Relaxed surfaces of MgZr2H6 (P-3m1)

Miller indices refer to the conventional cell with roughly a = 3.3 Å, c = 8.4 Å. A slab's termination, or an adsorbate's site, needn't be the most stable one. Unless it was free, the lattice is the bulk crystal's, which may come from another functional.

A (0001) slab (12 H, 2 Mg and 4 Zr atoms), relaxed in r2SCAN with the first 7 atoms held:
18
Lattice="3.334 0 0 -1.667 2.8874 0 0 0 30.5318" pbc="T T F"
H 1.667 0.962 11.77
H 0 1.925 13.156
Zr 1.667 0.962 13.923
H 0 0 14.602
H 1.667 0.962 15.929
Mg 0 0 16.678
H 0 1.925 17.426
H 1.667 0.962 7.397
Mg 0 0 8.248
H 0 1.925 8.986
H 0 0 10.321
Zr 0 1.925 11.005
H 0 0 18.758
Zr 0 1.925 19.421
H 1.667 0.962 20.266
H 0 1.925 21.627
Zr 1.667 0.962 22.319
H 0 0 23.186

A (01-11) slab (24 H, 4 Mg and 8 Zr atoms), relaxed in r2SCAN:
36
Lattice="3.334 0 0 -1.667 8.9101 0 0 0 24.5541" pbc="T T F"
H 0 1.98 7.296
H 1.667 4.984 7.333
H 0 7.904 7.393
Zr 1.667 2.957 8.19
Zr 0 5.946 8.193
Mg 1.667 8.866 8.211
H 1.667 1.047 8.811
H 0 3.966 8.802
H 1.667 6.917 8.853
H 1.667 2.899 10.172
H 0 5.886 10.2
H 1.667 8.835 10.244
Mg 1.667 0.936 10.91
Zr 0 3.834 10.919
Zr 1.667 6.942 10.899
H 0 1.942 11.556
H 1.667 4.883 11.571
H 0 7.887 11.596
H 1.667 0.865 12.998
H 0 3.83 12.958
H 1.667 6.834 12.983
Mg 0 1.871 13.645
Zr 0 7.883 13.635
Zr 1.667 4.775 13.655
H 1.667 2.882 14.31
H 0 5.831 14.354
H 1.667 8.819 14.383
H 0 1.76 15.743
H 1.667 4.8 15.701
H 0 7.751 15.752
Mg 1.667 2.851 16.343
Zr 0 5.771 16.361
Zr 1.667 8.76 16.364
H 0 3.813 17.161
H 1.667 6.733 17.221
H 1.667 0.827 17.258
